Relaxed structures: P63/mmc WSe2(0001) on Pnma K2SO4(100)

6 cells of WSe2(0001) on 1 of K2SO4(100), with [1-100] along [010]; the film is strained by +0.2% and −0.7% in the plane and +0.4% along its normal. The learned potential PET-MAD placed the film on the substrate, for up to three pairs of terminations. DFT then relaxed up to 6 Å on each side of the interface, with the rest of the substrate held and the rest of the film rigid, and the same atoms of each slab alone.

The interface (20 K, 40 O, 10 S, 48 Se and 24 W atoms), relaxed in r2SCAN+rVV10:
142
Lattice="5.6761 0 0 0 9.9218 0 0 0 57.6" pbc="T T F"
K 4.249 3.037 6.58
O 4.268 5.693 6.932
O 0.194 1.548 7.924
O 2.623 1.56 7.935
K 4.257 8.81 7.947
O 1.417 9.376 8.033
S 4.258 5.687 8.409
S 1.409 0.87 8.458
O 4.255 4.269 8.895
O 3.048 6.364 8.933
O 5.46 6.365 8.948
K 1.418 4.14 9.234
O 1.403 0.972 9.94
K 4.256 1.955 10.221
K 1.421 7.962 10.345
O 4.256 9.091 10.597
K 4.257 5.862 11.602
O 0.206 3.483 11.805
O 2.627 3.475 11.804
O 1.423 5.569 11.83
S 4.257 9.126 12.076
S 1.419 4.166 12.327
O 4.257 0.606 12.567
O 3.049 8.445 12.595
O 5.465 8.445 12.595
K 1.419 0.895 12.793
O 1.419 4.128 13.8
K 4.257 2.959 13.956
K 1.419 6.963 14.135
O 4.257 5.793 14.291
K 4.257 9.027 15.298
O 0.211 1.477 15.495
O 2.627 1.477 15.495
O 1.419 9.316 15.524
S 4.257 5.756 15.764
S 1.419 0.795 16.014
O 4.257 4.355 16.255
O 3.049 6.438 16.283
O 5.465 6.438 16.283
K 1.419 4.066 16.481
O 1.419 0.832 17.487
K 4.257 2.002 17.643
K 1.419 7.92 17.823
O 4.257 9.089 17.979
K 4.257 5.856 18.985
O 0.211 3.484 19.183
O 2.627 3.484 19.183
O 1.419 5.567 19.211
S 4.26 9.126 19.453
S 1.419 4.165 19.703
O 4.256 0.608 19.951
O 3.05 8.439 19.974
O 5.472 8.443 19.972
K 1.414 0.906 20.173
O 1.422 4.129 21.182
K 4.236 3.014 21.437
K 1.449 6.929 21.53
O 4.31 5.886 21.785
K 4.235 9.161 22.556
O 1.376 9.292 22.824
O 0.187 1.474 22.877
O 2.602 1.452 22.873
S 4.312 5.834 23.268
S 1.389 0.766 23.373
O 4.127 4.447 23.742
K 1.385 3.894 23.837
O 5.614 6.357 23.771
O 3.213 6.701 23.776
O 1.39 0.706 24.851
K 1.441 7.954 25.048
Se 5.3 1.313 27.786
Se 2.46 2.963 27.787
Se 5.3 4.618 27.789
Se 2.467 6.265 27.806
Se 5.289 7.931 27.815
Se 2.47 9.591 27.808
W 1.514 1.316 29.461
W 4.358 2.965 29.458
W 1.516 4.615 29.464
W 4.36 6.267 29.469
W 1.523 7.928 29.471
W 4.36 9.591 29.474
Se 5.301 1.321 31.137
Se 2.463 2.965 31.129
Se 5.301 4.614 31.134
Se 2.462 6.269 31.134
Se 5.301 7.927 31.136
Se 2.46 9.586 31.137
Se 1.524 1.314 34.382
Se 4.362 2.968 34.382
Se 1.524 4.621 34.382
Se 4.362 6.275 34.382
Se 1.524 7.929 34.382
Se 4.362 9.582 34.382
W 5.303 1.315 36.051
W 2.465 2.968 36.051
W 5.303 4.622 36.051
W 2.465 6.276 36.051
W 5.303 7.929 36.051
W 2.465 9.583 36.051
Se 1.523 1.315 37.721
Se 4.362 2.969 37.721
Se 1.523 4.622 37.721
Se 4.362 6.276 37.721
Se 1.523 7.93 37.721
Se 4.362 9.583 37.721
Se 5.304 1.313 40.959
Se 2.466 2.967 40.959
Se 5.304 4.62 40.959
Se 2.466 6.274 40.959
Se 5.304 7.928 40.959
Se 2.466 9.581 40.959
W 1.524 1.312 42.628
W 4.362 2.966 42.628
W 1.524 4.62 42.628
W 4.362 6.273 42.628
W 1.524 7.927 42.628
W 4.362 9.581 42.628
Se 5.305 1.312 44.297
Se 2.467 2.966 44.297
Se 5.305 4.62 44.297
Se 2.467 6.273 44.297
Se 5.305 7.927 44.297
Se 2.467 9.581 44.297
Se 1.527 1.311 47.613
Se 4.365 2.965 47.613
Se 1.527 4.619 47.613
Se 4.365 6.272 47.613
Se 1.527 7.926 47.613
Se 4.365 9.579 47.613
W 5.306 1.312 49.276
W 2.468 2.966 49.276
W 5.306 4.62 49.276
W 2.468 6.273 49.276
W 5.306 7.927 49.276
W 2.468 9.581 49.276
Se 1.528 1.313 50.943
Se 4.367 2.966 50.943
Se 1.528 4.62 50.943
Se 4.367 6.274 50.943
Se 1.528 7.927 50.943
Se 4.367 9.581 50.943

The strained slab of P63/mmc WSe2(0001) alone (48 Se and 24 W atoms), relaxed in r2SCAN+rVV10:
72
Lattice="5.6761 0 0 0 9.9218 0 0 0 38.4" pbc="T T F"
Se 5.327 1.336 7.615
Se 2.489 2.989 7.615
Se 5.327 4.643 7.615
Se 2.489 6.297 7.615
Se 5.327 7.95 7.615
Se 2.489 9.604 7.615
W 1.547 1.336 9.282
W 4.385 2.989 9.282
W 1.547 4.643 9.282
W 4.385 6.297 9.282
W 1.547 7.95 9.282
W 4.385 9.604 9.282
Se 5.328 1.336 10.951
Se 2.49 2.989 10.951
Se 5.328 4.643 10.951
Se 2.49 6.296 10.951
Se 5.328 7.95 10.951
Se 2.49 9.604 10.951
Se 1.557 1.329 14.241
Se 4.395 2.983 14.241
Se 1.557 4.636 14.241
Se 4.395 6.29 14.241
Se 1.557 7.944 14.241
Se 4.395 9.597 14.241
W 5.336 1.33 15.91
W 2.498 2.983 15.91
W 5.336 4.637 15.91
W 2.498 6.291 15.91
W 5.336 7.944 15.91
W 2.498 9.598 15.91
Se 1.556 1.33 17.579
Se 4.394 2.984 17.579
Se 1.556 4.637 17.579
Se 4.394 6.291 17.579
Se 1.556 7.945 17.579
Se 4.394 9.598 17.579
Se 5.337 1.328 20.818
Se 2.498 2.982 20.818
Se 5.337 4.635 20.818
Se 2.498 6.289 20.818
Se 5.337 7.943 20.818
Se 2.498 9.596 20.818
W 1.557 1.327 22.486
W 4.395 2.981 22.486
W 1.557 4.635 22.486
W 4.395 6.288 22.486
W 1.557 7.942 22.486
W 4.395 9.596 22.486
Se 5.338 1.327 24.156
Se 2.499 2.981 24.156
Se 5.338 4.635 24.156
Se 2.499 6.288 24.156
Se 5.338 7.942 24.156
Se 2.499 9.595 24.156
Se 1.56 1.326 27.472
Se 4.398 2.98 27.472
Se 1.56 4.633 27.472
Se 4.398 6.287 27.472
Se 1.56 7.941 27.472
Se 4.398 9.594 27.472
W 5.339 1.327 29.135
W 2.501 2.981 29.135
W 5.339 4.635 29.135
W 2.501 6.288 29.135
W 5.339 7.942 29.135
W 2.501 9.596 29.135
Se 1.561 1.328 30.801
Se 4.399 2.981 30.801
Se 1.561 4.635 30.801
Se 4.399 6.288 30.801
Se 1.561 7.942 30.801
Se 4.399 9.596 30.801

The interface (20 K, 40 O, 10 S, 48 Se and 24 W atoms), relaxed in r2SCAN+rVV10:
142
Lattice="5.6761 0 0 0 9.9218 0 0 0 57.6" pbc="T T F"
O 4.25 6.529 6.949
K 1.416 6.907 6.933
K 4.255 9.183 7.976
O 0.205 1.419 8.14
O 4.252 4.368 8.133
O 1.412 9.233 8.11
O 2.629 1.413 8.15
S 4.253 5.831 8.273
S 1.414 0.725 8.623
K 1.42 3.888 9.043
O 3.036 6.262 9.02
O 5.475 6.259 9.014
O 1.407 0.703 10.112
K 4.26 2.004 10.194
K 1.419 7.905 10.474
O 4.256 9.077 10.592
K 4.258 5.894 11.612
O 0.206 3.488 11.788
O 2.627 3.48 11.787
O 1.423 5.571 11.84
S 4.257 9.128 12.067
S 1.419 4.166 12.32
O 4.257 0.606 12.56
O 3.049 8.445 12.589
O 5.465 8.445 12.589
K 1.419 0.895 12.786
O 1.419 4.128 13.793
K 4.257 2.959 13.949
K 1.419 6.963 14.128
O 4.257 5.793 14.284
K 4.257 9.027 15.291
O 0.211 1.477 15.488
O 2.627 1.477 15.488
O 1.419 9.316 15.517
S 4.257 5.756 15.757
S 1.419 0.795 16.007
O 4.257 4.355 16.248
O 3.049 6.438 16.276
O 5.465 6.438 16.276
K 1.419 4.066 16.474
O 1.419 0.832 17.48
K 4.257 2.002 17.636
K 1.419 7.92 17.816
O 4.257 9.089 17.972
K 4.257 5.856 18.978
O 0.211 3.484 19.176
O 2.627 3.484 19.176
O 1.419 5.567 19.205
S 4.257 9.146 19.451
S 1.419 4.167 19.701
O 4.255 0.634 19.909
O 3.047 8.463 19.985
O 5.467 8.465 19.985
K 1.419 0.927 20.109
O 1.419 4.123 21.178
K 4.255 2.957 21.276
K 1.418 6.964 21.588
O 4.259 5.726 21.692
O 0.198 1.225 22.621
O 2.64 1.223 22.637
K 4.257 8.826 22.679
S 4.256 5.697 23.182
S 1.413 0.803 23.378
O 1.411 9.26 23.533
O 4.249 4.268 23.648
O 3.044 6.381 23.678
O 5.475 6.366 23.678
K 1.422 4.227 23.871
O 1.406 1.505 24.694
K 4.271 1.923 24.654
Se 2.613 5.515 27.441
Se 5.448 7.17 27.436
Se 2.614 8.826 27.439
Se 5.457 0.541 27.47
Se 2.613 2.211 27.484
Se 5.456 3.861 27.455
W 1.675 0.547 29.127
W 4.515 2.206 29.134
W 1.673 3.869 29.129
W 4.508 5.519 29.112
W 1.669 7.171 29.107
W 4.504 8.813 29.121
Se 5.453 0.544 30.795
Se 2.614 2.208 30.798
Se 5.451 3.869 30.792
Se 2.616 5.525 30.785
Se 5.455 7.164 30.784
Se 2.612 8.814 30.79
Se 1.673 0.556 34.039
Se 4.511 2.209 34.039
Se 1.673 3.863 34.039
Se 4.511 5.517 34.039
Se 1.673 7.17 34.039
Se 4.511 8.824 34.039
W 5.452 0.557 35.708
W 2.615 2.21 35.708
W 5.452 3.864 35.708
W 2.615 5.517 35.708
W 5.452 7.171 35.708
W 2.615 8.825 35.708
Se 1.673 0.557 37.377
Se 4.511 2.21 37.377
Se 1.673 3.864 37.377
Se 4.511 5.518 37.377
Se 1.673 7.171 37.377
Se 4.511 8.825 37.377
Se 5.453 0.555 40.615
Se 2.615 2.208 40.615
Se 5.453 3.862 40.615
Se 2.615 5.516 40.615
Se 5.453 7.169 40.615
Se 2.615 8.823 40.615
W 1.673 0.554 42.284
W 4.511 2.208 42.284
W 1.673 3.861 42.284
W 4.511 5.515 42.284
W 1.673 7.169 42.284
W 4.511 8.822 42.284
Se 5.454 0.554 43.954
Se 2.616 2.208 43.954
Se 5.454 3.861 43.954
Se 2.616 5.515 43.954
Se 5.454 7.169 43.954
Se 2.616 8.822 43.954
Se 1.676 0.553 47.27
Se 4.514 2.207 47.27
Se 1.676 3.86 47.27
Se 4.514 5.514 47.27
Se 1.676 7.168 47.27
Se 4.514 8.821 47.27
W 5.455 0.554 48.933
W 2.617 2.208 48.933
W 5.455 3.861 48.933
W 2.617 5.515 48.933
W 5.455 7.169 48.933
W 2.617 8.822 48.933
Se 1.678 0.554 50.599
Se 4.516 2.208 50.599
Se 1.678 3.862 50.599
Se 4.516 5.515 50.599
Se 1.678 7.169 50.599
Se 4.516 8.822 50.599
